Relaxed structures from a DFT study of antisite disorder in MoSi2 (I4/mmm); long-range order parameter 0.90, where 1 is ordered and 0 random

They can include metastable forms, forms that only their symmetry keeps from distorting, and reference structures, such as a clean host or a free molecule. Many lattices were held, and may come from another functional. Learned potentials proposed many of the starting structures, and made any amorphous part.

A periodic cell (63 Mo and 126 Si atoms), relaxed in PBEsol with the lattice free:
189
Lattice="-11.2247 4.7818 3.9436 6.425 9.6145 7.8554 1.6312 8.0122 -11.8038" pbc="T T T"
Si -4.938 11.042 -9.264
Si 1.649 8.02 -9.175
Si -1.485 11.148 -9.19
Si 1.652 11.19 -9.169
Si -3.483 12.52 -8.077
Mo 0.053 6.426 -7.901
Mo 0.035 9.606 -7.87
Mo -3.205 9.653 -7.871
Mo 3.245 12.804 -7.855
Mo -2.058 13.902 -6.715
Si -1.552 8.016 -6.588
Si 1.647 8.022 -6.594
Si -7.982 11.204 -6.576
Si 1.637 11.215 -6.571
Si -1.579 11.277 -6.577
Si -4.885 11.089 -6.521
Si 0.046 6.447 -5.315
Si 3.241 9.629 -5.283
Si -0.091 15.895 -5.289
Si 6.444 16.014 -5.252
Si -3.128 6.476 -5.245
Si -6.406 9.578 -5.209
Si -3.147 9.612 -5.223
Si 0.019 9.625 -5.244
Si -6.366 12.826 -5.234
Si 3.229 12.824 -5.236
Si 0.019 12.884 -5.248
Si -6.36 15.983 -5.223
Si -3.105 15.972 -5.247
Si 3.228 16.012 -5.244
Si -3.225 12.741 -5.003
Mo -1.461 4.925 -4.049
Mo 1.654 8.033 -4.006
Mo 1.594 11.239 -3.972
Mo 1.623 4.817 -3.92
Mo -4.777 7.992 -3.927
Mo -1.59 7.994 -3.925
Mo -7.964 11.209 -3.948
Mo -4.787 11.178 -3.931
Mo -1.55 11.166 -3.858
Mo 4.846 11.229 -3.905
Mo -7.974 14.395 -3.942
Mo -4.801 14.416 -3.889
Mo 1.63 14.433 -3.93
Mo 4.838 14.413 -3.928
Mo -4.766 17.585 -3.923
Mo 4.856 17.603 -3.948
Mo -1.591 14.388 -3.843
Si 3.26 9.653 -2.84
Si 0.015 16.034 -2.669
Si 3.26 16.046 -2.673
Si 6.457 16.025 -2.657
Si -0.029 3.202 -2.632
Si -3.205 6.36 -2.62
Si 0.162 6.557 -2.578
Si 0.036 9.511 -2.602
Si -9.555 9.648 -2.636
Si -6.393 9.59 -2.622
Si -3.18 9.582 -2.615
Si -6.382 12.799 -2.632
Si -3.184 12.788 -2.558
Si 0.032 12.789 -2.649
Si 3.186 12.814 -2.627
Si -6.384 16.008 -2.622
Si -3.186 16.007 -2.624
Si 1.668 14.56 -1.399
Si -4.823 4.746 -1.284
Si 1.586 4.796 -1.286
Si -8.006 7.994 -1.296
Si -4.804 7.985 -1.28
Si -1.613 7.969 -1.287
Si 1.658 10.96 -1.28
Si -7.982 11.21 -1.311
Si -4.792 11.175 -1.295
Si -1.59 11.167 -1.253
Si 4.898 11.402 -1.28
Si -4.793 14.414 -1.295
Si -1.623 14.439 -1.292
Si 4.851 14.413 -1.286
Si -4.779 17.615 -1.297
Si -1.595 17.594 -1.311
Si 1.623 17.622 -1.334
Si 4.867 17.632 -1.323
Si -1.521 4.883 -1.145
Mo 2.109 8.427 -1.131
Mo 0.028 3.17 0.014
Mo -6.421 6.394 0.005
Mo -0.001 6.405 0.012
Mo -6.427 9.601 0
Mo -3.223 9.585 0.002
Mo -0.086 9.562 0.048
Mo -6.348 12.77 -0.029
Mo -3.195 12.795 0.023
Mo 2.878 12.819 -0.048
Si 0.266 13.042 -0.02
Mo -3.184 16.015 0.01
Mo 0.027 16.009 -0.009
Mo 3.234 16.082 -0.041
Mo -3.158 19.22 -0.024
Mo 0.019 19.186 -0.012
Mo -3.198 3.189 0.069
Mo -3.232 6.396 0.079
Si 3.63 9.885 0.16
Si -1.577 1.583 1.297
Si -8.028 4.797 1.289
Si -4.828 4.779 1.265
Si -1.577 4.791 1.34
Si 1.596 4.778 1.32
Si -8.032 7.999 1.295
Si -4.814 8.011 1.309
Si -1.624 7.984 1.338
Si 1.564 7.967 1.311
Si 1.557 11.101 1.306
Si -8.08 11.187 1.296
Si -4.817 11.176 1.303
Si -1.618 11.171 1.279
Si 4.895 11.588 1.318
Mo 4.698 14.172 1.315
Si -4.787 14.39 1.285
Si -1.614 14.43 1.301
Si -4.741 17.644 1.297
Si -1.594 17.602 1.294
Si 1.637 17.63 1.298
Si 1.754 14.575 1.368
Si -9.625 6.395 2.633
Si 0.004 6.396 2.641
Si -6.462 6.482 2.602
Si -6.434 9.587 2.626
Si -3.193 9.599 2.631
Si -6.572 12.698 2.575
Si -3.148 12.786 2.62
Si 0.009 12.797 2.648
Si 6.59 12.903 2.595
Si 0.016 16.047 2.625
Si -3.121 19.251 2.597
Si -3.175 6.433 2.683
Si 3.193 6.351 2.653
Si -0.035 9.564 2.652
Si 3.17 9.62 2.669
Si 3.115 12.792 2.713
Si -3.153 16.002 2.656
Mo -11.195 4.785 3.924
Mo -7.957 4.766 3.922
Mo -1.516 4.775 3.897
Mo -8.01 7.967 3.944
Mo -1.592 8.005 3.949
Mo 1.615 7.996 3.919
Mo -4.823 8.096 3.887
Mo -4.818 11.223 3.929
Mo -1.604 11.202 3.915
Mo 1.564 11.194 3.924
Mo 4.807 11.165 3.899
Si -5.007 14.055 3.859
Mo -1.559 14.414 3.914
Mo 1.531 14.426 3.921
Mo -1.545 17.631 3.926
Mo -4.609 17.657 3.892
Mo -8.015 11.075 4.004
Si -9.599 6.385 5.233
Si -6.324 6.389 5.23
Si -0.006 6.41 5.23
Si 3.213 6.404 5.231
Si -3.193 9.586 5.227
Si 3.2 9.617 5.228
Si -3.147 12.78 5.217
Si 0.015 12.782 5.24
Mo 3.564 13.122 5.221
Si -3.146 16 5.184
Si 0.017 16.03 5.237
Si -6.402 9.573 5.256
Si -0.005 9.581 5.251
Si -6.482 12.653 5.295
Si 1.696 11.281 6.517
Si -1.585 14.408 6.548
Si -4.801 11.179 6.568
Si -1.595 11.179 6.551
Si 4.793 11.189 6.565
Si -4.808 14.402 6.554
Mo -6.402 12.779 7.848
Mo -3.2 12.802 7.834
Mo -3.206 16.003 7.839
Mo -3.214 9.604 7.862
Mo 0.001 9.606 7.856
Mo -0.024 12.796 7.867
Si -1.65 11.159 9.116
Si 1.62 11.187 9.134
Si -4.809 14.392 9.147
Si -4.811 11.196 9.152
Si -3.211 12.796 10.477

A periodic cell (63 Mo and 126 Si atoms), relaxed in PBEsol with the lattice free:
189
Lattice="-11.2174 4.8159 3.9536 6.3929 9.6064 7.8889 -1.6013 8.0068 -11.8333" pbc="T T T"
Si -1.615 8.001 -9.21
Si -4.814 11.199 -9.203
Si -1.613 11.173 -9.209
Mo -6.366 9.605 -7.948
Mo -3.223 9.585 -7.925
Mo -0.005 9.611 -7.92
Mo -9.633 12.789 -7.891
Mo -6.431 12.772 -7.863
Si -4.798 7.962 -6.588
Si -1.621 8.023 -6.628
Si -8.038 11.119 -6.621
Si -11.251 11.219 -6.599
Si -4.801 11.176 -6.617
Si -1.597 11.178 -6.627
Si -11.213 14.38 -6.588
Si -0.001 6.415 -5.287
Si -3.233 9.636 -5.259
Si 0.037 9.649 -5.301
Si -3.171 12.737 -5.337
Si -0.009 12.794 -5.288
Si -6.415 12.951 -5.335
Si -3.202 6.371 -5.221
Si -6.285 9.525 -5.217
Si -9.633 12.766 -5.221
Si -9.619 15.99 -5.245
Si -6.43 16.026 -5.247
Si -9.613 9.731 -5.07
Mo -1.544 8.114 -4.136
Mo -4.705 14.356 -4.074
Mo -1.598 4.722 -4.01
Mo -11.249 11.213 -3.953
Mo -1.599 11.227 -3.957
Mo -8.095 14.422 -3.965
Mo -1.675 14.376 -4.026
Mo 1.633 14.394 -3.997
Mo -8.03 17.596 -3.956
Mo -4.759 7.963 -3.928
Mo 1.533 11.246 -3.919
Si -7.487 11.303 -3.922
Mo -8.015 7.983 -3.847
Si -4.97 11.611 -3.803
Si -0.114 6.411 -2.684
Si -0.048 9.644 -2.652
Si -9.629 12.8 -2.652
Si 3.171 16.018 -2.653
Si -0.025 19.179 -2.654
Si -0.021 3.174 -2.649
Si -6.39 6.392 -2.616
Si -6.328 9.516 -2.626
Si -3.184 9.494 -2.637
Si -9.581 9.641 -2.605
Si -3.157 12.821 -2.63
Si 3.193 12.822 -2.64
Si -0.03 12.878 -2.635
Mo -6.169 15.785 -2.608
Mo -0.095 15.776 -2.629
Si -9.63 16.047 -2.643
Si -3.251 16.039 -2.636
Mo -2.733 6.64 -2.537
Si -6.435 13.12 -2.505
Si -1.694 4.69 -1.302
Si -4.741 4.879 -1.324
Si -4.784 7.93 -1.28
Si -11.171 8.028 -1.287
Si -8.007 8.007 -1.286
Si -8.057 11.247 -1.256
Si -1.642 11.238 -1.307
Si 1.499 11.265 -1.308
Si 1.636 14.41 -1.253
Si -7.936 17.534 -1.336
Si -4.884 17.636 -1.301
Si -1.599 17.597 -1.301
Si 1.557 17.561 -1.341
Si 1.434 7.937 -1.243
Si -4.822 11.244 -1.248
Si -1.703 14.418 -1.22
Si -8.089 14.515 -1.243
Si -1.547 8.074 -1.071
Si -4.77 14.43 -1.12
Mo -3.331 19.26 -0.14
Mo -3.215 3.158 -0.002
Mo -0.01 3.233 -0.008
Mo -9.627 6.401 0.019
Mo -6.411 6.392 0.033
Mo -9.638 9.607 0.034
Mo -6.41 9.603 -0.012
Mo -3.242 9.672 0.036
Mo -0.06 9.687 0.018
Si 3.351 9.884 -0.01
Mo -3.227 12.844 0.02
Mo -0.04 12.821 0.03
Mo 3.175 12.766 0.011
Mo -3.221 16.038 0.047
Mo -0.008 15.999 0.03
Mo 3.222 15.979 0.005
Mo -6.439 19.242 0.002
Si 0.169 6.047 0.081
Mo -3.25 6.387 0.126
Mo -9.66 12.841 0.068
Mo -6.463 12.826 0.072
Mo -6.429 16.031 0.104
Si -1.631 1.574 1.287
Si -1.697 4.746 1.33
Si -8.018 4.794 1.294
Si -4.823 4.782 1.315
Si -7.993 7.976 1.286
Si -4.826 8.019 1.328
Si -1.67 8.057 1.342
Si 1.632 8.1 1.258
Si -8.037 11.204 1.318
Si -4.848 11.224 1.326
Si -1.642 11.247 1.342
Si 1.501 11.282 1.333
Si -8.065 14.431 1.337
Si 1.57 14.422 1.332
Si 4.797 14.4 1.309
Si -4.752 17.662 1.333
Mo -1.75 17.977 1.345
Si 1.688 4.677 1.355
Si -4.827 14.436 1.377
Si -1.62 14.449 1.351
Si -6.42 3.206 2.605
Si -9.621 6.391 2.638
Si -6.408 6.379 2.648
Si 0.019 6.403 2.635
Si 3.192 6.381 2.63
Si -9.545 9.493 2.581
Si -6.416 9.591 2.636
Si -0.036 9.634 2.639
Si 3.174 12.823 2.638
Si -6.321 16.139 2.617
Si -0.081 16.081 2.633
Si -6.422 19.222 2.641
Si -3.238 6.398 2.653
Si -3.232 9.619 2.653
Si 3.194 9.624 2.668
Si -6.445 12.77 2.675
Si -3.235 12.826 2.676
Si -0.034 12.851 2.68
Si -3.163 16.061 2.671
Mo -1.591 4.784 3.898
Mo 1.597 4.789 3.917
Mo -8.017 7.997 3.94
Mo -1.601 8.016 3.906
Mo 1.585 8.012 3.91
Mo -8.058 11.164 3.948
Mo 1.576 11.208 3.928
Mo 4.79 11.207 3.938
Mo -4.827 8.005 3.964
Mo -4.843 11.201 3.951
Mo -1.631 11.226 3.95
Mo -4.879 14.421 3.978
Mo -1.654 14.411 3.98
Mo 1.581 14.416 3.958
Mo -4.829 17.619 3.981
Si -6.445 6.395 5.237
Si -3.183 6.412 5.195
Si -0.006 6.395 5.199
Si 3.203 6.381 5.222
Si -6.416 9.595 5.249
Si -3.214 9.611 5.228
Si -0.016 9.622 5.226
Si 3.186 9.61 5.228
Si 3.149 12.821 5.234
Si -6.41 12.751 5.252
Si -3.231 12.814 5.257
Si -0.01 12.832 5.261
Si -3.225 16.018 5.284
Si -6.341 16.115 5.321
Si -1.594 8.02 6.515
Si 1.592 8.011 6.557
Si 4.796 7.997 6.555
Si -4.825 11.204 6.581
Si -1.617 11.236 6.574
Si 1.573 11.209 6.579
Si 4.772 11.195 6.575
Si -4.823 14.412 6.595
Si -1.616 14.412 6.603
Mo -3.215 9.625 7.83
Mo -0.029 9.606 7.874
Mo 3.185 9.587 7.856
Mo 6.377 9.626 7.865
Mo -6.444 12.81 7.86
Mo -3.245 12.815 7.877
Mo -0.017 12.81 7.875
Si -1.627 11.22 9.149
Si -4.844 11.188 9.168
Si -4.843 14.423 9.177
Si -3.285 12.848 10.485

A periodic cell (63 Mo and 126 Si atoms), relaxed in PBEsol with the lattice free:
189
Lattice="-4.8075 -4.8001 11.7828 -9.6231 9.5924 -0.0066 -6.437 -9.6085 -7.8697" pbc="T T T"
Mo -12.845 -3.195 -7.857
Si -11.202 -4.786 -6.605
Si -14.458 -1.626 -6.561
Si -8.03 -8.037 -6.549
Si -9.595 -6.394 -5.225
Si -6.457 -6.427 -5.23
Si -12.839 -3.204 -5.244
Si -9.643 -3.2 -5.233
Si -16.067 -0.042 -5.228
Si -12.859 -0.022 -5.232
Mo -4.909 -4.781 -3.966
Mo -11.272 1.582 -3.966
Mo -8.06 -8.023 -3.933
Mo -11.218 -4.801 -3.92
Mo -8.051 -4.813 -3.931
Mo -14.465 -1.652 -3.943
Mo -11.254 -1.623 -3.948
Mo -8.069 -1.595 -3.904
Mo -14.477 1.579 -3.944
Si -16.071 -3.242 -2.65
Si -6.376 -0.07 -2.71
Si -9.72 -0.025 -2.653
Si -9.637 -9.626 -2.643
Si -9.631 -6.408 -2.622
Si -6.447 -6.44 -2.632
Si -12.746 -6.331 -2.619
Si -3.127 -3.375 -2.592
Si -6.529 -3.252 -2.616
Si -12.86 -3.234 -2.645
Si -9.66 -3.212 -2.619
Si -16.061 -0.03 -2.643
Si -12.886 -0.009 -2.647
Si -9.672 3.159 -2.629
Mo -12.729 3.463 -2.645
Si -8.215 1.487 -1.389
Si -4.634 1.733 -1.363
Si -11.233 -8.011 -1.323
Si -8.029 -8.016 -1.298
Si -14.484 -4.831 -1.315
Si -11.224 -4.79 -1.283
Si -8.064 -4.826 -1.293
Si -4.899 -4.848 -1.27
Si -17.659 -1.632 -1.314
Si -14.472 -1.633 -1.307
Si -11.291 -1.634 -1.318
Si -8.121 -1.637 -1.285
Si -4.816 -1.646 -1.345
Si -1.603 -1.622 -1.3
Si -14.428 1.615 -1.325
Si -11.334 1.583 -1.314
Si -8.044 4.831 -1.303
Si -11.146 4.804 -1.206
Si -6.142 0.384 -0.191
Mo -6.421 -3.306 -0.056
Mo -9.812 -0.009 -0.054
Si -6.801 2.952 -0.082
Mo -12.826 -9.587 -0.01
Mo -9.636 -9.618 -0.013
Mo -16.087 -6.392 0.03
Mo -12.84 -6.414 -0.008
Mo -9.645 -6.421 -0.002
Mo -6.461 -6.43 0.006
Mo -16.071 -3.232 -0.02
Mo -12.871 -3.242 -0.018
Mo -9.669 -3.225 -0.011
Mo -3.215 -3.204 0.004
Mo -16.07 -0.025 -0.018
Mo -12.901 -0.048 -0.013
Mo -3.196 -0.03 -0.016
Mo -12.857 3.193 0.008
Mo -9.639 3.175 0.009
Mo -9.623 6.387 0.004
Mo -9.63 9.552 0.016
Mo -7.606 -1.06 1.108
Mo -11.406 -11.168 1.295
Si -14.47 -7.996 1.343
Si -11.214 -8.003 1.314
Si -8.037 -8.017 1.297
Si -17.669 -4.813 1.29
Si -14.456 -4.807 1.294
Si -11.228 -4.79 1.314
Si -8.042 -4.793 1.298
Si -4.844 -4.813 1.308
Si -11.28 -1.653 1.293
Si -17.667 -1.627 1.288
Si -14.465 -1.636 1.28
Si -4.916 -1.604 1.267
Si -1.624 -1.62 1.303
Si -8.135 1.435 1.289
Si -14.471 1.57 1.282
Si -11.298 1.553 1.301
Si -4.68 1.679 1.305
Si -11.274 4.802 1.309
Si -8.04 4.815 1.277
Si -6.243 3.326 2.481
Si -9.621 -9.618 2.635
Si -16.053 -6.399 2.634
Si -12.836 -6.38 2.633
Si -9.627 -6.393 2.633
Si -6.434 -6.411 2.629
Si -19.267 -3.217 2.623
Si -16.062 -3.224 2.622
Si -12.836 -3.214 2.63
Si -6.49 -3.185 2.58
Si -3.242 -3.202 2.635
Si -9.552 -3.122 2.573
Si -9.659 -0.177 2.624
Si -16.052 -0.023 2.611
Si -12.865 -0.038 2.61
Si -3.217 -0.038 2.618
Si -12.864 3.181 2.623
Si -9.76 3.214 2.564
Si -9.64 6.38 2.637
Si -12.852 -9.509 2.671
Si -6.322 -0.04 2.817
Si -7.888 2.037 3.698
Mo -14.389 -11.196 3.931
Mo -11.256 -11.216 3.913
Mo -14.429 -7.984 3.934
Mo -11.243 -7.98 3.948
Mo -8.038 -8.017 3.925
Mo -17.674 -4.827 3.92
Mo -14.457 -4.809 3.921
Mo -11.232 -4.807 3.942
Mo -4.82 -4.806 3.925
Mo -7.986 -1.699 3.934
Mo -17.65 -1.623 3.938
Mo -14.454 -1.634 3.904
Mo -11.275 -1.635 3.924
Mo -14.452 1.581 3.911
Mo -11.318 1.582 3.872
Mo -4.818 1.613 3.898
Mo -8.018 4.725 3.902
Mo -11.232 4.781 3.928
Mo -11.227 7.974 3.926
Mo -8.03 -4.835 3.951
Mo -4.774 -1.635 3.975
Mo -9.14 0.473 5.05
Si -12.83 -9.591 5.234
Si -9.652 -9.609 5.216
Si -16.051 -6.4 5.219
Si -12.845 -6.372 5.228
Si -9.636 -6.4 5.204
Si -6.41 -6.403 5.21
Si -19.272 -3.235 5.212
Si -16.053 -3.22 5.206
Si -12.829 -3.21 5.228
Si -9.636 -3.183 5.212
Si -6.418 -3.23 5.223
Si -3.204 -3.228 5.229
Si -16.003 -0.046 5.179
Si -12.827 -0.038 5.203
Si -6.488 0.016 5.24
Si -9.671 3.123 5.227
Si -12.838 3.179 5.207
Si -7.892 -8.103 6.486
Si -11.338 -8.006 6.547
Si -14.454 -4.804 6.543
Si -4.807 -4.827 6.546
Si -17.675 -1.636 6.529
Si -14.408 -1.629 6.518
Si -8.106 -1.586 6.51
Si -4.805 -1.61 6.536
Si -11.138 -1.519 6.51
Si -11.203 1.504 6.55
Si -14.378 1.604 6.51
Si -11.254 -4.755 6.576
Si -8.023 -4.783 6.551
Si -11.221 4.763 6.561
Si -8.014 1.685 6.754
Si -9.469 -6.795 7.82
Mo -6.413 -6.439 7.843
Mo -6.405 -3.253 7.845
Mo -15.926 0.005 7.769
Mo -12.833 3.186 7.847
Mo -12.88 -3.213 7.851
Mo -9.599 -3.203 7.871
Mo -12.841 -0.014 7.875
Mo -12.833 6.379 7.86
Mo -9.6 -0.014 7.956
Si -8.017 -4.829 9.121
Si -11.262 -1.626 9.12
Si -14.408 1.598 9.141
Si -4.794 -4.81 9.161
Si -7.92 -1.572 9.163
Si -11.218 1.596 9.171
Si -6.411 -3.293 10.513
Si -9.608 -0.002 10.541
Si -12.823 3.188 10.491
